Relaxed structures: P-31m CaSb2O6(11-20) on R-3c Al2O3(01-12)

1 cell of CaSb2O6(11-20) on 2 of Al2O3(01-12), with [0001] along [01-1-1]; the film is strained by +4.4% and +2.5% in the plane and −2.5% along its normal. The learned potential PET-MAD placed the film on the substrate, for up to three pairs of terminations. DFT then relaxed up to 6 Å on each side of the interface, with the rest of the substrate held and the rest of the film rigid, and the same atoms of each slab alone.

The interface (40 Al, 7 Ca, 102 O and 14 Sb atoms), relaxed in r2SCAN+rVV10:
163
Lattice="0 5.1145 0 -9.4981 0 0 0 0 48" pbc="T T F"
O -6.357 1.017 6.716
O -1.608 1.017 6.716
O -5.515 3.575 6.718
O -0.766 3.575 6.718
Al -4.884 0.123 7.125
Al -0.135 0.123 7.125
Al -6.988 2.68 7.125
Al -2.239 2.68 7.125
O -8.568 1.597 7.631
O -3.819 1.597 7.631
O -8.053 4.154 7.631
O -3.304 4.154 7.631
Al -7.141 0.474 8.406
Al -2.392 0.474 8.406
Al -9.48 3.032 8.406
Al -4.731 3.032 8.406
O -6.388 2.291 8.855
O -1.639 2.291 8.855
O -5.484 4.849 8.856
O -0.735 4.849 8.856
O -7.86 0.562 10.132
O -3.111 0.562 10.132
O -8.762 3.118 10.132
O -4.013 3.118 10.132
Al -7.122 2.348 10.518
Al -2.373 2.348 10.518
Al -4.75 4.905 10.519
Al -0.001 4.905 10.519
O -5.669 1.233 11.226
O -0.92 1.233 11.226
O -6.203 3.791 11.226
O -1.454 3.791 11.226
Al -7.124 0.119 11.934
Al -2.375 0.119 11.934
Al -4.749 2.676 11.934
Al 0 2.676 11.934
O -7.851 1.909 12.289
O -3.102 1.909 12.289
O -8.771 4.466 12.289
O -4.022 4.466 12.289
O -6.396 0.206 13.634
O -1.647 0.206 13.634
O -5.476 2.763 13.634
O -0.727 2.763 13.634
Al -7.124 1.996 13.989
Al -2.375 1.996 13.989
Al -4.749 4.553 13.989
Al 0 4.553 13.989
O -8.578 0.881 14.697
O -3.829 0.881 14.697
O -8.044 3.438 14.697
O -3.295 3.438 14.697
Al -4.749 2.323 15.405
Al 0 2.323 15.405
Al -7.124 4.881 15.405
Al -2.375 4.881 15.405
O -6.396 1.556 15.761
O -1.647 1.556 15.761
O -5.476 4.114 15.761
O -0.727 4.114 15.761
O -8.771 2.411 17.106
O -4.022 2.411 17.106
O -7.851 4.968 17.106
O -3.102 4.968 17.106
Al -7.124 1.643 17.461
Al -2.375 1.643 17.461
Al -4.749 4.201 17.461
Al 0 4.201 17.461
O -5.672 0.526 18.177
O -0.917 0.532 18.154
O -6.206 3.087 18.169
O -1.45 3.079 18.156
Al -2.368 4.52 18.836
Al -9.491 1.969 18.892
Al -4.762 1.969 18.87
Al -7.128 4.533 18.913
O -3.114 1.2 19.233
O -4.015 3.757 19.216
O -7.849 1.207 19.282
O -8.763 3.75 19.267
O -1.618 4.591 20.488
O -0.73 2.031 20.576
O -5.479 2.083 20.584
O -6.417 4.567 20.601
Al -2.375 1.284 20.914
Al -4.787 3.82 20.881
Al -7.144 1.334 21.034
Al -9.453 3.831 21.003
O -3.851 0.08 21.633
O -3.338 2.709 21.65
O -8.608 0.198 21.756
O -8.068 2.77 21.825
Al -2.313 4.162 22.117
Al -4.731 1.529 22.339
Al -0.164 1.609 22.418
Al -7.12 4.334 22.504
O -1.764 0.727 22.637
O -6.333 0.842 22.626
O -0.842 3.364 22.679
O -5.535 3.367 22.904
O -4.083 1.617 24.076
O -9.496 1.492 24.231
O -7.499 4.294 24.337
Sb -5.335 2.837 24.809
Ca -2.134 0.831 24.974
Sb -8.657 2.961 24.991
O -6.976 1.908 25.199
O -4.138 4.259 25.576
O -0.584 4.235 25.677
O -5.076 2.193 26.718
O -8.843 2.353 26.849
O -2.268 2.365 26.917
Sb -3.842 3.497 27.441
Ca -6.986 1.097 27.519
Sb -0.771 3.54 27.514
O -2.332 4.722 27.975
O -8.836 4.72 28.345
O -5.282 4.654 28.291
O -4.013 2.586 29.198
O -0.579 2.604 29.235
O -7.031 2.598 29.356
Ca -2.277 1.136 30.028
Sb -8.579 3.693 30.027
Sb -5.472 3.69 30.026
O -7.023 4.783 30.701
O -4.037 4.786 30.94
O -0.507 4.795 30.951
O -8.793 2.592 31.666
O -5.261 2.595 31.67
O -2.282 2.598 31.916
Ca -7.026 1.136 32.588
Sb -3.83 3.693 32.587
Sb -0.723 3.69 32.587
O -2.274 4.783 33.261
O -8.786 4.786 33.5
O -5.256 4.795 33.511
O -4.044 2.592 34.226
O -0.512 2.595 34.23
O -7.031 2.598 34.477
Ca -2.277 1.136 35.148
Sb -8.579 3.693 35.148
Sb -5.472 3.69 35.147
O -7.023 4.783 35.822
O -4.037 4.786 36.061
O -0.507 4.795 36.072
O -8.789 2.613 36.801
O -5.258 2.613 36.8
O -2.274 2.602 37.088
Ca -7.025 1.254 37.718
Sb -3.838 3.714 37.726
Sb -0.709 3.714 37.73
O -2.275 4.813 38.39
O -8.778 4.937 38.505
O -5.267 4.935 38.503
O -4.146 2.738 39.428
O -0.402 2.742 39.434
O -7.024 2.859 39.831
Sb -8.589 4.109 40.266
Sb -5.457 4.104 40.262
Ca -2.276 0.922 40.36
O -7.021 0.019 40.929
O -4.088 4.912 41.242
O -0.461 4.915 41.246

The strained slab of P-31m CaSb2O6(11-20) alone (7 Ca, 42 O and 14 Sb atoms), relaxed in r2SCAN+rVV10:
63
Lattice="0 5.1145 0 -9.4981 0 0 0 0 30.72" pbc="T T F"
O -4.082 2.469 6.716
O -0.425 2.469 6.718
O -7.003 2.203 7.111
Ca -2.253 1.364 7.59
Sb -8.563 3.266 7.706
Sb -5.441 3.266 7.705
O -7.002 4.521 8.107
O -4.139 4.643 8.522
O -0.365 4.644 8.523
O -8.771 2.447 9.463
O -5.232 2.446 9.461
O -2.252 2.592 9.558
Ca -7.001 1.017 10.231
Sb -3.813 3.684 10.225
Sb -0.692 3.686 10.226
O -2.253 4.811 10.833
O -8.764 4.777 11.146
O -5.239 4.773 11.145
O -3.983 2.629 11.895
O -0.525 2.635 11.898
O -7.005 2.598 12.122
Ca -2.251 1.136 12.794
Sb -8.554 3.693 12.793
Sb -5.447 3.69 12.793
O -6.997 4.784 13.467
O -4.011 4.786 13.707
O -0.481 4.795 13.717
O -8.767 2.593 14.432
O -5.236 2.595 14.437
O -2.256 2.598 14.683
Ca -7 1.136 15.355
Sb -3.805 3.693 15.354
Sb -0.698 3.69 15.353
O -2.248 4.784 16.028
O -8.76 4.786 16.267
O -5.23 4.795 16.278
O -4.018 2.593 16.993
O -0.487 2.595 16.997
O -7.005 2.598 17.243
Ca -2.251 1.136 17.915
Sb -8.554 3.693 17.914
Sb -5.447 3.69 17.913
O -6.997 4.784 18.588
O -4.011 4.786 18.827
O -0.481 4.795 18.838
O -8.764 2.614 19.568
O -5.233 2.613 19.566
O -2.248 2.603 19.854
Ca -7 1.254 20.485
Sb -3.813 3.714 20.492
Sb -0.684 3.714 20.496
O -2.25 4.813 21.156
O -8.753 4.937 21.272
O -5.242 4.935 21.27
O -4.121 2.738 22.195
O -0.377 2.742 22.201
O -6.999 2.859 22.598
Sb -8.563 4.109 23.032
Sb -5.432 4.104 23.029
Ca -2.251 0.922 23.127
O -6.996 0.019 23.696
O -4.063 4.912 24.009
O -0.435 4.915 24.013
